BaAuGa3 (I4mm)

This crystal was derived from BaAuIn3 (I4mm; itself a constructed crystal) by replacing In by Ga.

Method
We optimised the atoms and lattice with plane-wave r2SCAN in our DFT code, keeping the symmetry. For comparison we relaxed it with the hybrid HSE06 (our DFT code).

Computing times, on virtual CPUs of a shared AMD EPYC server
Method | k-points | One run
r2SCAN (our DFT code) | 8×8×8 | 54 s on 1 CPU
r2SCAN-L (VASP) | 8×8×8 | not given
r2SCAN+rVV10 (our DFT code) | 8×8×8 | 29 s on 1 CPU
HSE06 (our DFT code) | 7×7×7 | 76 s on 4 CPUs
HISS (our DFT code) | 7×7×7 | 62 s on 4 CPUs
One run is the wall time to compute the 5-atom cell from scratch, at fixed geometry with those k-points, plus any analysis of its bands, orbitals and charges, which differs between methods.

The plasma energy is the unscreened one, from the bands' slopes on the Fermi surface, which was sampled on a fine grid of its own, and not on the k-mesh. It is not the plasmon's energy, which is shifted by transitions between bands. Among metals that have been measured, Drude fits to optical data mostly come within 10% of such values for simple and noble metals. They are up to about 40% lower for transition metals and their compounds, and lower still for strongly correlated ones. The mean over directions is a root mean square. Spin-orbit coupling can matter with Au: in tests on metals with 5d elements, it lowered the plasma energy by 5% typically and 17% at most. The resistivity is only the part that phonons cause in a perfect, ordered crystal, by the Boltzmann equation with harmonic phonons and no thermal expansion. In tests, half of 74 compounds measured 1.1 to 2 times r2SCAN's value, or 1.2 to 2.1 times PBEsol's, in part from their defects. A quarter measured more, carbides often several times as much, and a few about a third less than was computed. Spin-orbit coupling is left out, and can matter with Au: in tests with Ta, W, Re, Ir and Pt, leaving it out put the resistivity 4 to 36% low. The mean over directions is the inverse of the mean conductivity, and is near a polycrystal's value. HSE06 tends to make a metal's bands too wide and its moments too large, so a GGA is often nearer to measurement.

Structure
{"space_group": "I4mm (No. 107)", "abc_angstrom": [4.525, 4.525, 11.052], "angles": [90, 90, 90], "sites": [["Ga", "2a", 0, 0, 0.384], ["Ga", "4b", 0, 0.5, 0.2501], ["Ba", "2a", 0, 0, 0.9978], ["Au", "2a", 0, 0, 0.6259]]}

Properties
Formation energy (eV/atom): r2SCAN gives −0.583, HSE06 gives −0.552
Volume per atom (Å³): r2SCAN gives 22.63, HSE06 gives 22.80
Resistivity from phonons at 300 K (mean over directions), in μΩ cm: r2SCAN gives 22.6
Drude plasma energy (mean over directions), in eV: r2SCAN gives 5.40

It has no band gap in r2SCAN. It has none in HSE06 or HISS either.

Stability
At 0 K, r2SCAN finds no imaginary vibration in a supercell of 135 atoms.